Relaxed crystal structures

Sr2CoO4 (I4/mmm), relaxed in PBEsol:
{"group": "I4/mmm", "cell": {"a": 3.738, "c": 12.394}, "sites": [["Sr", "4e", 0, 0, 0.356], ["Co", "2a", 0, 0, 0], ["O", "4c", 0, 0.5, 0], ["O", "4e", 0, 0, 0.157]]}

Sr3CoO5 (I4/mcm), relaxed in r2SCAN+U:
{"group": "I4/mcm", "cell": {"a": 6.858, "c": 11.22}, "sites": [["Sr", "4a", 0, 0, 0.25], ["Sr", "8h", 0.1745, 0.6745, 0], ["Co", "4b", 0, 0.5, 0.25], ["O", "4c", 0, 0, 0], ["O", "16l", 0.1441, 0.6441, 0.6514]]}

Sr2CoO4 (P21), relaxed in r2SCAN+U:
{"group": "P2_1", "cell": {"a": 5.718, "b": 5.787, "c": 7.004, "beta": 108.9}, "sites": [["Sr", "2a", 0.1933, 0.7042, 0.5359], ["Sr", "2a", 0.2848, 0.75, 0.0701], ["Co", "2a", 0.2459, 0.2329, 0.2962], ["O", "2a", 0.4489, 0.2135, 0.1491], ["O", "2a", 0.4125, 0.2665, 0.5586], ["O", "2a", 0.0317, 0.4695, 0.2269], ["O", "2a", 0.039, 0.9914, 0.255]]}

Sr2CoO4 (C2/m), relaxed in r2SCAN+U:
{"group": "C2/m", "cell": {"a": 11.811, "b": 5.606, "c": 7.065, "beta": 117.04}, "sites": [["Sr", "4i", 0.5289, 0, 0.2515], ["Sr", "4i", 0.1605, 0, 0.7696], ["Co", "4i", 0.1784, 0, 0.2284], ["O", "4i", 0.0884, 0, 0.376], ["O", "4i", 0.3507, 0, 0.3612], ["O", "8j", 0.1377, 0.2571, 0.0611]]}

Sr3CoO5 (P63mc), relaxed in r2SCAN+U:
{"group": "P6_3mc", "cell": {"a": 7.707, "c": 5.835}, "sites": [["Sr", "6c", 0.153, 0.847, 0], ["Co", "2b", "1/3", "2/3", 0.4631], ["O", "2a", 0, 0, 0.2558], ["O", "2b", "1/3", "2/3", 0.1519], ["O", "6c", 0.2062, 0.7938, 0.5637]]}

Sr2CoO4 (Ama2), relaxed in r2SCAN+U:
{"group": "Ama2", "cell": {"a": 7.587, "b": 9.639, "c": 5.948}, "sites": [["Sr", "4a", 0, 0, 0], ["Sr", "4b", 0.25, 0.1858, 0.4781], ["Co", "4b", 0.25, 0.3528, 0.0322], ["O", "4b", 0.25, 0.4405, 0.7652], ["O", "4b", 0.25, 0.4925, 0.2391], ["O", "8c", 0.0625, 0.2501, 0.103]]}

Sr4Co4O11 (R-3m), relaxed in r2SCAN+U:
{"group": "R-3m", "cell": {"a": 5.497, "c": 27.793}, "sites": [["Sr", "3a", 0, 0, 0], ["Sr", "3b", 0, 0, 0.5], ["Sr", "6c", 0, 0, 0.2397], ["Co", "6c", 0, 0, 0.3877], ["Co", "6c", 0, 0, 0.1257], ["O", "6c", 0, 0, 0.3256], ["O", "9d", 0.5, 0, 0.5], ["O", "18h", 0.162, 0.838, 0.0813]]}
